Relaxed surfaces of CuNi3La8O16 (C2/m)

Miller indices refer to the conventional cell with roughly a = 7.8 Å, b = 7.8 Å, c = 12.6 Å, beta = 90.1°. A slab's termination, or an adsorbate's site, needn't be the most stable one. Unless it was free, the lattice is the bulk crystal's, which may come from another functional.

A (110) slab (2 Cu, 16 La, 6 Ni and 32 O atoms, net moment 2 μB), relaxed in r2SCAN+U with the first 24 atoms held:
56
Lattice="5.5135 0 0 0.0297 12.6029 0 0 0 26.6923" pbc="T T F"
O 2.594 2.211 10.535
O 0.226 8.545 10.495
La 0.059 1.753 10.634
La 2.719 8.029 10.646
Ni 2.76 0.006 10.706
Ni 0.019 6.308 10.706
La 2.831 4.587 10.766
La 5.491 10.863 10.778
O 5.325 4.071 10.918
O 2.956 10.405 10.877
O 1.367 0.01 12.102
O 4.158 0.23 12.101
O 1.408 6.311 12.076
O 4.138 6.546 12.066
O 5.256 10.234 13.174
O 2.985 4.077 13.26
La 5.491 4.625 13.422
La 2.862 10.869 13.411
Cu 0.007 0.013 13.463
La 2.696 1.76 13.515
Ni 2.779 6.314 13.463
La 0.067 8.004 13.503
O 2.573 8.552 13.665
O 0.302 2.394 13.751
O 0.845 6.287 6.855
O 1.779 12.557 6.877
Ni 2.572 6.238 7.896
Cu 0.123 12.501 7.875
O 2.967 4.169 8.01
La 5.459 4.586 8.043
O 5.246 10.452 8.012
La 2.611 1.816 8.056
La 0.085 8.125 8.053
La 2.773 10.868 8.068
O 2.511 8.493 8.226
O 0.252 2.261 8.273
O 4.083 0.097 9.093
O 4.192 6.393 9.143
O 1.47 6.084 9.466
O 1.349 12.402 9.491
O 4.094 0.047 14.674
O 4.226 6.343 14.723
O 1.469 6.148 15.046
O 1.351 12.457 14.977
O 2.671 2.113 16.019
O 0.152 8.44 16.034
O 3.026 10.475 16.042
La 0.056 1.822 16.093
O 5.29 4.173 16.144
La 2.742 8.097 16.091
La 5.44 10.841 16.121
La 2.895 4.549 16.16
Ni 2.991 12.597 16.236
Ni 5.35 6.299 16.288
O 4.712 0.037 17.285
O 3.584 6.366 17.324

A (110) slab (2 Cu, 16 La, 6 Ni and 32 O atoms, net moment 2 μB), relaxed in r2SCAN+U with the first 16 atoms held:
56
Lattice="5.5135 0 0 0.0297 12.6029 0 0 0 26.6923" pbc="T T F"
O 0.845 6.287 6.861
O 1.779 12.557 6.884
Ni 2.572 6.238 7.903
Cu 0.123 12.501 7.881
O 2.967 4.169 8.017
O 5.246 10.452 8.018
La 2.611 1.816 8.063
La 5.459 4.586 8.05
La 0.085 8.125 8.06
La 2.773 10.868 8.075
O 2.511 8.493 8.232
O 0.252 2.261 8.28
O 4.083 0.097 9.1
O 4.192 6.393 9.15
O 1.47 6.084 9.472
O 1.349 12.402 9.498
O 2.592 2.182 10.644
O 0.218 8.496 10.608
La 0.058 1.745 10.655
O 5.285 4.097 10.741
La 2.827 4.57 10.739
Ni 5.495 6.281 10.691
La 2.717 8.011 10.66
O 3.006 10.393 10.738
La 5.494 10.854 10.737
Ni 2.831 12.585 10.703
O 4.294 0.117 11.951
O 4.037 6.434 11.975
O 1.304 6.198 12.15
O 1.534 12.499 12.203
La 2.711 1.739 13.424
O 2.963 4.099 13.425
La 0.056 7.968 13.443
O 5.283 10.235 13.392
La 2.848 10.818 13.441
Cu 0.083 12.592 13.427
O 0.294 2.328 13.491
La 5.495 4.592 13.467
Ni 2.737 6.294 13.461
O 2.544 8.468 13.496
O 4.079 0.089 14.586
O 4.22 6.396 14.695
O 1.344 12.447 14.985
O 1.459 6.146 15.068
O 3.029 10.425 15.936
La 0.055 1.751 16.012
O 2.623 2.089 15.978
O 5.278 4.109 16.003
La 5.442 10.774 16.039
La 2.887 4.493 16.094
La 2.734 8.036 16.068
O 0.19 8.406 16.061
Ni 2.992 12.596 16.175
Ni 5.342 6.303 16.266
O 4.695 0.011 17.208
O 3.595 6.319 17.293

A (110) slab with H added as an adsorbate (2 Cu, 1 H, 16 La, 6 Ni and 32 O atoms, net moment 3 μB), relaxed in r2SCAN+U with the first 16 atoms held:
57
Lattice="5.5135 0 0 0.0297 12.6029 0 0 0 26.6923" pbc="T T F"
O 0.845 6.287 6.861
O 1.779 12.557 6.884
Ni 2.572 6.238 7.903
Cu 0.123 12.501 7.881
O 2.967 4.169 8.017
O 5.246 10.452 8.018
La 2.611 1.816 8.063
La 5.459 4.586 8.05
La 0.085 8.125 8.06
La 2.773 10.868 8.075
O 2.511 8.493 8.232
O 0.252 2.261 8.28
O 4.083 0.097 9.1
O 4.192 6.393 9.15
O 1.47 6.084 9.472
O 1.349 12.402 9.498
La 0.046 1.72 10.61
La 2.724 8.009 10.637
O 2.58 2.217 10.689
La 2.832 4.568 10.707
Ni 5.502 6.285 10.697
O 0.222 8.48 10.656
La 5.49 10.875 10.679
Ni 2.832 12.582 10.69
O 5.274 4.108 10.783
O 3.005 10.352 10.774
O 4.295 0.102 11.915
O 4.065 6.436 12.024
O 1.333 6.181 12.15
O 1.565 12.486 12.218
La 2.716 1.708 13.372
La 5.493 4.592 13.429
La 0.046 7.959 13.414
La 2.866 10.84 13.406
Cu 0.094 12.585 13.449
O 0.297 2.356 13.541
O 2.991 4.111 13.51
Ni 2.746 6.299 13.478
O 2.532 8.454 13.55
O 5.282 10.196 13.494
O 4.022 0.086 14.592
O 4.163 6.433 14.824
O 1.446 6.134 15.037
O 1.336 12.469 15.12
O 3.019 10.368 15.936
La 0.026 1.732 15.99
O 2.67 2.157 15.973
La 2.885 4.424 15.988
La 2.698 8.112 15.994
La 5.448 10.788 16.025
O 5.291 4.158 16.076
Ni 2.949 0.004 16.211
O 0.285 8.372 16.157
Ni 5.428 6.28 16.271
O 4.665 0.006 17.223
O 3.713 6.337 17.532
H 3.916 6.347 18.47

A (110) slab with H added as an adsorbate (2 Cu, 1 H, 16 La, 6 Ni and 32 O atoms, net moment 3 μB), relaxed in r2SCAN+U with the first 16 atoms held:
57
Lattice="5.5135 0 0 0.0297 12.6029 0 0 0 26.6923" pbc="T T F"
O 0.845 6.287 6.861
O 1.779 12.557 6.884
Ni 2.572 6.238 7.903
Cu 0.123 12.501 7.881
O 2.967 4.169 8.017
O 5.246 10.452 8.018
La 2.611 1.816 8.063
La 5.459 4.586 8.05
La 0.085 8.125 8.06
La 2.773 10.868 8.075
O 2.511 8.493 8.232
O 0.252 2.261 8.28
O 4.083 0.097 9.1
O 4.192 6.393 9.15
O 1.47 6.084 9.472
O 1.349 12.402 9.498
La 0.043 1.717 10.607
La 2.721 8.013 10.645
O 2.575 2.2 10.691
La 2.825 4.563 10.715
Ni 5.495 6.278 10.685
O 0.213 8.498 10.653
La 5.482 10.882 10.677
Ni 2.827 12.582 10.699
O 5.282 4.091 10.771
O 3.013 10.368 10.779
O 4.266 0.113 11.963
O 4.041 6.427 11.978
O 1.312 6.186 12.144
O 1.55 12.483 12.216
La 2.731 1.711 13.38
O 2.977 4.081 13.444
La 5.487 4.593 13.42
La 0.056 7.96 13.394
La 2.855 10.837 13.422
Ni 2.739 6.293 13.452
O 2.536 8.479 13.5
O 5.263 10.222 13.539
Cu 0.085 12.59 13.46
O 0.315 2.334 13.573
O 4.086 0.12 14.73
O 4.227 6.401 14.682
O 1.453 6.151 15.055
O 1.325 12.423 15.113
La 0.081 1.807 15.927
O 2.552 2.106 16.043
O 5.297 4.104 16.002
La 2.738 8.026 16.045
O 3.044 10.412 15.992
La 5.428 10.697 15.955
La 2.873 4.493 16.057
O 0.195 8.41 16.07
Ni 2.9 12.594 16.232
Ni 5.344 6.291 16.252
O 3.598 6.307 17.281
O 4.55 0.033 17.472
H 4.356 0.054 18.412

A (110) slab with H added as an adsorbate (2 Cu, 1 H, 16 La, 6 Ni and 32 O atoms, net moment 1.8 μB), relaxed in r2SCAN+U with the first 16 atoms held:
57
Lattice="5.5135 0 0 0.0297 12.6029 0 0 0 26.6923" pbc="T T F"
O 0.845 6.287 6.861
O 1.779 12.557 6.884
Ni 2.572 6.238 7.903
Cu 0.123 12.501 7.881
O 2.967 4.169 8.017
O 5.246 10.452 8.018
La 2.611 1.816 8.063
La 5.459 4.586 8.05
La 0.085 8.125 8.06
La 2.773 10.868 8.075
O 2.511 8.493 8.232
O 0.252 2.261 8.28
O 4.083 0.097 9.1
O 4.192 6.393 9.15
O 1.47 6.084 9.472
O 1.349 12.402 9.498
La 0.046 1.724 10.617
O 0.214 8.5 10.636
O 2.586 2.184 10.67
La 2.823 4.559 10.725
Ni 5.494 6.277 10.687
La 2.718 8.014 10.651
La 5.482 10.87 10.68
Ni 2.824 12.587 10.705
O 5.285 4.086 10.761
O 3.009 10.385 10.763
O 4.263 0.105 11.993
O 4.035 6.425 11.974
O 1.305 6.186 12.146
O 1.51 12.492 12.198
La 2.72 1.715 13.425
O 2.967 4.084 13.436
La 5.484 4.591 13.437
La 0.054 7.963 13.414
La 2.848 10.827 13.441
Cu 0.07 12.59 13.431
Ni 2.733 6.293 13.453
O 2.534 8.471 13.488
O 5.267 10.225 13.504
O 0.297 2.332 13.552
O 4.138 0.118 14.71
O 4.218 6.396 14.686
O 1.338 12.417 14.946
O 1.442 6.154 15.059
La 0.082 1.788 15.949
O 3.041 10.392 15.932
O 2.515 2.126 15.966
O 5.281 4.087 16
La 5.427 10.737 15.967
La 2.868 4.495 16.065
La 2.734 8.035 16.053
O 0.181 8.435 16.05
Ni 2.824 12.581 16.245
Ni 5.334 6.298 16.257
O 3.602 6.314 17.289
O 4.477 0.039 17.446
H 4.254 0.046 18.378

A (110) slab with H added as an adsorbate (2 Cu, 1 H, 16 La, 6 Ni and 32 O atoms, net moment 3 μB), relaxed in r2SCAN+U with the first 16 atoms held:
57
Lattice="5.5135 0 0 0.0297 12.6029 0 0 0 26.6923" pbc="T T F"
O 4.712 0.037 6.9
O 3.584 6.366 6.861
Ni 5.35 6.299 7.897
O 5.29 4.173 8.041
La 2.895 4.549 8.025
Ni 2.991 12.597 7.95
La 0.056 1.822 8.093
La 2.742 8.097 8.095
O 3.026 10.475 8.144
La 5.44 10.841 8.065
O 2.671 2.113 8.166
O 0.152 8.44 8.151
O 1.469 6.148 9.14
O 1.351 12.457 9.209
O 4.094 0.047 9.512
O 4.226 6.343 9.463
O 0.009 2.362 10.639
La 2.806 1.765 10.708
O 2.768 4.107 10.719
La 0.032 4.632 10.7
Ni 2.744 6.239 10.697
La 0.023 8.019 10.689
O 2.669 8.48 10.695
O 5.348 10.264 10.659
La 2.852 10.885 10.706
Cu 0.095 12.587 10.714
O 1.526 0.035 11.929
O 1.328 6.321 12.041
O 4.309 0 12.194
O 4.059 6.201 12.183
La 2.805 8.054 13.261
O 5.259 8.479 13.284
La 0.015 1.734 13.448
O 2.912 2.22 13.428
La 2.712 4.593 13.447
O 2.721 10.398 13.388
Ni 2.843 12.56 13.448
O 0.21 4.159 13.532
Ni 5.501 6.382 13.498
La 0.046 10.831 13.5
O 1.307 0.094 14.635
O 1.501 6.673 14.746
O 4.178 6.298 15.109
O 4.087 12.421 15.124
O 0.487 10.068 15.716
O 5.183 2.287 15.851
O 2.507 4.156 15.905
La 2.78 1.76 16.004
La 0.042 4.495 16.038
La 5.5 7.954 16.247
La 2.554 10.952 16.194
Ni 2.554 6.178 16.313
Cu 0.069 0.167 16.383
O 2.956 8.343 16.899
O 1.818 0.104 17.319
O 0.895 6.219 17.4
H 2.742 8.189 17.828

A (110) slab with H added as an adsorbate (2 Cu, 1 H, 16 La, 6 Ni and 32 O atoms, net moment 3 μB), relaxed in r2SCAN+U with the first 16 atoms held:
57
Lattice="5.5135 0 0 0.0297 12.6029 0 0 0 26.6923" pbc="T T F"
O 4.712 0.037 6.9
O 3.584 6.366 6.861
Ni 5.35 6.299 7.897
O 5.29 4.173 8.041
La 2.895 4.549 8.025
Ni 2.991 12.597 7.95
La 0.056 1.822 8.093
La 2.742 8.097 8.095
O 3.026 10.475 8.144
La 5.44 10.841 8.065
O 2.671 2.113 8.166
O 0.152 8.44 8.151
O 1.469 6.148 9.14
O 1.351 12.457 9.209
O 4.094 0.047 9.512
O 4.226 6.343 9.463
O 0.163 2.36 10.608
La 2.745 1.756 10.697
O 2.845 4.1 10.715
La 0.019 4.626 10.695
Ni 2.746 6.234 10.692
La 0.027 8.011 10.688
O 2.65 8.475 10.7
O 5.32 10.259 10.667
La 2.858 10.88 10.703
Cu 0.086 12.582 10.717
O 1.547 12.594 11.934
O 1.327 6.295 12.032
O 4.304 0.033 12.197
O 4.05 6.221 12.18
La 2.803 8.044 13.257
O 5.287 8.467 13.281
O 2.846 2.209 13.438
La 2.712 4.59 13.44
O 2.77 10.387 13.399
Ni 2.837 12.565 13.448
La 0.027 1.734 13.461
O 0.178 4.16 13.516
Ni 5.499 6.367 13.485
La 0.028 10.828 13.486
O 1.299 0.066 14.636
O 1.495 6.635 14.732
O 4.167 6.29 15.082
O 4.078 12.423 15.144
O 0.488 10.052 15.69
O 5.181 2.297 15.822
O 2.501 4.152 15.905
La 2.768 1.755 16.006
La 0.043 4.499 16.028
La 5.492 7.946 16.215
La 2.54 10.947 16.183
Ni 2.557 6.175 16.301
Cu 0.045 0.143 16.397
O 2.957 8.309 16.873
O 1.779 0.106 17.313
O 0.893 6.236 17.387
H 2.706 8.155 17.792

A (110) slab with H added as an adsorbate (2 Cu, 1 H, 16 La, 6 Ni and 32 O atoms, net moment 3 μB), relaxed in r2SCAN+U with the first 16 atoms held:
57
Lattice="5.5135 0 0 0.0297 12.6029 0 0 0 26.6923" pbc="T T F"
O 4.712 0.037 6.9
O 3.584 6.366 6.861
Ni 5.35 6.299 7.897
O 5.29 4.173 8.041
La 2.895 4.549 8.025
Ni 2.991 12.597 7.95
La 0.056 1.822 8.093
La 2.742 8.097 8.095
O 3.026 10.475 8.144
La 5.44 10.841 8.065
O 2.671 2.113 8.166
O 0.152 8.44 8.151
O 1.469 6.148 9.14
O 1.351 12.457 9.209
O 4.094 0.047 9.512
O 4.226 6.343 9.463
O 0.265 2.358 10.615
O 2.582 8.487 10.636
La 2.718 1.755 10.692
O 2.969 4.108 10.737
La 5.507 4.622 10.696
Ni 2.751 6.289 10.714
La 0.055 7.999 10.702
La 2.867 10.85 10.726
Cu 0.073 12.583 10.691
O 5.286 10.242 10.805
O 1.299 6.235 12.017
O 1.482 12.52 11.962
O 4.26 0.125 12.12
O 4.046 6.426 12.223
Ni 2.787 0.031 13.421
La 0.065 1.703 13.407
O 2.589 2.206 13.379
La 2.831 4.555 13.437
O 2.988 10.42 13.4
O 5.37 4.086 13.503
Ni 5.512 6.319 13.496
La 2.739 8.048 13.484
La 0.033 10.939 13.468
O 0.201 8.546 13.591
O 1.527 6.202 14.669
O 1.36 12.553 14.709
O 4.12 0.111 14.888
O 4.284 6.326 15.16
O 2.581 8.503 15.903
La 2.698 1.682 16.042
O 0.039 2.151 16.041
O 2.705 4.075 15.962
La 2.995 10.863 16.002
H 5.494 1.177 16.07
La 0.116 4.564 16.071
La 0.195 8.068 16.133
Ni 2.633 6.226 16.249
O 5.244 10.344 16.353
Cu 0.649 11.665 17.227
O 0.95 6.232 17.314
O 2.181 0 17.456

A (110) slab with H added as an adsorbate (2 Cu, 1 H, 16 La, 6 Ni and 32 O atoms, net moment 3 μB), relaxed in r2SCAN+U with the first 16 atoms held:
57
Lattice="5.5135 0 0 0.0297 12.6029 0 0 0 26.6923" pbc="T T F"
O 4.712 0.037 6.9
O 3.584 6.366 6.861
Ni 5.35 6.299 7.897
O 5.29 4.173 8.041
La 2.895 4.549 8.025
Ni 2.991 12.597 7.95
La 0.056 1.822 8.093
La 2.742 8.097 8.095
O 3.026 10.475 8.144
La 5.44 10.841 8.065
O 2.671 2.113 8.166
O 0.152 8.44 8.151
O 1.469 6.148 9.14
O 1.351 12.457 9.209
O 4.094 0.047 9.512
O 4.226 6.343 9.463
O 0.267 2.357 10.605
O 2.581 8.487 10.63
La 2.714 1.75 10.69
O 2.97 4.105 10.745
La 5.505 4.623 10.691
Ni 2.749 6.298 10.711
La 0.058 8 10.702
La 2.867 10.848 10.725
Cu 0.072 12.58 10.697
O 5.283 10.245 10.8
O 1.3 6.226 12.014
O 1.485 12.512 11.964
O 4.259 0.122 12.131
O 4.047 6.432 12.213
Ni 2.782 0.035 13.427
La 0.064 1.699 13.41
O 2.556 2.212 13.382
La 2.822 4.557 13.411
O 3.004 10.419 13.415
O 5.34 4.087 13.498
Ni 5.513 6.334 13.489
La 2.747 8.042 13.501
La 0.034 10.927 13.474
O 0.22 8.539 13.577
O 1.518 6.174 14.673
O 1.35 12.544 14.706
O 4.104 0.154 14.908
O 4.26 6.399 15.128
O 2.545 8.525 15.906
O 0.087 2.166 16.038
O 2.894 4.107 15.989
La 5.514 4.575 16.047
La 2.985 10.878 15.998
H 5.492 1.195 16.06
La 2.69 1.702 16.053
La 0.206 8.075 16.134
Ni 2.623 6.185 16.253
O 5.25 10.369 16.262
Cu 0.627 11.695 17.166
O 0.919 6.197 17.296
O 2.167 0.011 17.456

A (110) slab with H added as an adsorbate (2 Cu, 1 H, 16 La, 6 Ni and 32 O atoms, net moment 3 μB), relaxed in r2SCAN+U with the first 16 atoms held:
57
Lattice="5.5135 0 0 0.0297 12.6029 0 0 0 26.6923" pbc="T T F"
O 4.712 0.037 6.9
O 3.584 6.366 6.861
Ni 5.35 6.299 7.897
O 5.29 4.173 8.041
La 2.895 4.549 8.025
Ni 2.991 12.597 7.95
La 0.056 1.822 8.093
La 2.742 8.097 8.095
O 3.026 10.475 8.144
La 5.44 10.841 8.065
O 2.671 2.113 8.166
O 0.152 8.44 8.151
O 1.469 6.148 9.14
O 1.351 12.457 9.209
O 4.094 0.047 9.512
O 4.226 6.343 9.463
O 0.267 2.367 10.563
La 2.722 1.751 10.698
La 5.5 4.613 10.696
Ni 2.745 6.267 10.703
La 0.049 7.997 10.687
O 2.577 8.473 10.681
O 5.271 10.234 10.738
La 2.87 10.87 10.712
Cu 0.087 12.599 10.712
O 2.957 4.116 10.757
O 1.544 12.54 11.931
O 1.312 6.202 12.034
O 4.312 0.112 12.179
O 4.041 6.429 12.204
La 2.7 8.049 13.325
Ni 2.821 0.038 13.422
O 2.618 2.217 13.383
La 2.796 4.554 13.397
O 0.26 8.464 13.448
O 2.969 10.404 13.387
La 0.066 1.741 13.51
O 5.28 4.177 13.462
Ni 5.494 6.337 13.5
La 5.536 10.857 13.465
O 1.371 12.508 14.629
O 1.497 6.235 14.742
O 4.11 0.167 15.081
O 4.144 6.548 15.192
O 0.369 2.4 15.771
H 3.203 7.794 15.821
O 5.299 10.26 15.835
O 3.027 4.088 16.008
O 2.642 8.578 16.027
La 2.87 10.986 16.044
La 2.579 1.744 16.119
La 5.426 4.551 16.05
La 0.226 8.064 16.125
Ni 2.539 5.924 16.369
Cu 0.149 12.496 16.388
O 1.88 12.541 17.328
O 0.947 6.185 17.375

A (110) slab with H added as an adsorbate (2 Cu, 1 H, 16 La, 6 Ni and 32 O atoms, net moment 3 μB), relaxed in r2SCAN+U with the first 16 atoms held:
57
Lattice="5.5135 0 0 0.0297 12.6029 0 0 0 26.6923" pbc="T T F"
O 4.712 0.037 6.9
O 3.584 6.366 6.861
Ni 5.35 6.299 7.897
O 5.29 4.173 8.041
La 2.895 4.549 8.025
Ni 2.991 12.597 7.95
La 0.056 1.822 8.093
La 2.742 8.097 8.095
O 3.026 10.475 8.144
La 5.44 10.841 8.065
O 2.671 2.113 8.166
O 0.152 8.44 8.151
O 1.469 6.148 9.14
O 1.351 12.457 9.209
O 4.094 0.047 9.512
O 4.226 6.343 9.463
O 0.267 2.367 10.567
O 2.562 8.482 10.636
Cu 0.053 0.001 10.709
La 2.723 1.751 10.694
La 5.502 4.618 10.689
Ni 2.748 6.292 10.702
La 0.06 7.994 10.693
La 2.859 10.856 10.713
O 2.965 4.112 10.762
O 5.267 10.236 10.772
O 1.541 12.555 11.933
O 1.339 6.197 12.051
O 4.295 0.121 12.187
O 4.052 6.457 12.175
Ni 2.804 0.042 13.441
O 2.617 2.23 13.428
O 5.266 4.153 13.439
La 2.805 4.573 13.399
O 2.952 10.397 13.401
La 5.512 10.866 13.432
La 0.064 1.741 13.491
Ni 5.495 6.311 13.462
La 2.721 8.035 13.458
O 0.253 8.466 13.496
O 1.327 12.488 14.622
O 1.405 6.14 14.795
O 4.163 6.472 15.005
O 4.062 0.173 15.115
O 0.364 2.436 15.758
O 5.21 10.265 15.791
La 5.429 4.55 16.008
La 0.102 8.135 15.998
O 2.484 8.459 15.999
La 2.777 10.899 16.028
La 2.595 1.76 16.131
O 3.037 4.225 16.153
Ni 2.65 6.29 16.252
Cu 0.101 12.568 16.38
O 1.835 12.561 17.296
O 1.026 6.256 17.57
H 1.272 6.216 18.496

A (110) slab with H added as an adsorbate (2 Cu, 1 H, 16 La, 6 Ni and 32 O atoms, net moment 3 μB), relaxed in r2SCAN+U with the first 16 atoms held:
57
Lattice="5.5135 0 0 0.0297 12.6029 0 0 0 26.6923" pbc="T T F"
O 4.712 0.037 6.9
O 3.584 6.366 6.861
Ni 5.35 6.299 7.897
O 5.29 4.173 8.041
La 2.895 4.549 8.025
Ni 2.991 12.597 7.95
La 0.056 1.822 8.093
La 2.742 8.097 8.095
O 3.026 10.475 8.144
La 5.44 10.841 8.065
O 2.671 2.113 8.166
O 0.152 8.44 8.151
O 1.469 6.148 9.14
O 1.351 12.457 9.209
O 4.094 0.047 9.512
O 4.226 6.343 9.463
O 0.28 2.347 10.555
O 2.573 8.5 10.635
Cu 0.041 0.002 10.722
La 2.712 1.745 10.685
La 5.502 4.61 10.689
Ni 2.744 6.294 10.693
La 0.051 8.001 10.698
La 2.856 10.861 10.713
O 2.958 4.094 10.754
O 5.262 10.255 10.778
O 1.31 6.212 11.999
O 1.5 12.547 11.983
O 4.264 0.133 12.178
O 4.034 6.444 12.176
O 5.292 4.122 13.379
La 2.822 4.578 13.385
Ni 5.497 6.31 13.443
O 0.237 8.494 13.447
O 2.967 10.432 13.441
La 5.519 10.863 13.438
Ni 2.791 0.036 13.461
La 0.061 1.748 13.499
O 2.603 2.204 13.49
La 2.719 8.027 13.452
O 1.484 6.163 14.662
O 1.382 12.466 14.762
O 4.185 6.444 15.028
O 4.076 0.213 15.073
O 0.39 2.396 15.784
O 5.142 10.298 15.817
O 2.488 8.55 15.906
La 2.615 1.85 16.029
O 2.99 4.149 16.044
La 0.118 8.075 16.044
La 2.837 10.837 15.957
La 5.478 4.603 16.053
Ni 2.592 6.24 16.241
Cu 5.519 12.576 16.367
O 0.926 6.264 17.312
O 1.607 12.541 17.527
H 1.442 12.54 18.472

A (110) slab (2 Cu, 16 La, 6 Ni and 32 O atoms, net moment 2 μB), relaxed in r2SCAN+U with the first 16 atoms held:
56
Lattice="5.5135 0 0 0.0297 12.6029 0 0 0 26.6923" pbc="T T F"
O 4.712 0.037 6.9
O 3.584 6.366 6.861
Ni 5.35 6.299 7.897
O 5.29 4.173 8.041
La 2.895 4.549 8.025
Ni 2.991 12.597 7.95
La 0.056 1.822 8.093
La 2.742 8.097 8.095
O 3.026 10.475 8.144
La 5.44 10.841 8.065
O 2.671 2.113 8.166
O 0.152 8.44 8.151
O 1.469 6.148 9.14
O 1.351 12.457 9.209
O 4.094 0.047 9.512
O 4.226 6.343 9.463
O 0.276 2.36 10.563
O 2.571 8.492 10.621
Cu 0.053 0.009 10.706
La 2.721 1.757 10.684
La 5.503 4.619 10.696
Ni 2.745 6.296 10.706
La 0.053 7.993 10.7
La 2.856 10.85 10.709
O 2.964 4.106 10.758
O 5.28 10.25 10.806
O 1.543 12.547 11.924
O 1.298 6.228 12.008
O 4.302 0.151 12.176
O 4.033 6.445 12.201
Ni 2.809 0.036 13.422
La 2.817 4.579 13.42
O 2.988 10.424 13.413
La 5.505 10.864 13.407
La 0.063 1.748 13.492
O 2.598 2.211 13.475
O 5.32 4.122 13.458
Ni 5.497 6.327 13.479
La 2.725 8.032 13.494
O 0.21 8.51 13.53
O 1.34 12.484 14.588
O 1.499 6.173 14.665
O 4.069 0.147 15.067
O 4.212 6.446 15.083
O 0.229 2.217 15.927
O 2.502 8.524 15.941
O 2.927 4.167 16.05
O 5.311 10.489 16.028
La 2.77 10.878 16.028
La 2.609 1.809 16.088
La 5.471 4.572 16.064
La 0.112 8.125 16.102
Ni 2.577 6.262 16.255
Cu 0.12 12.574 16.258
O 1.789 12.57 17.241
O 0.855 6.281 17.28
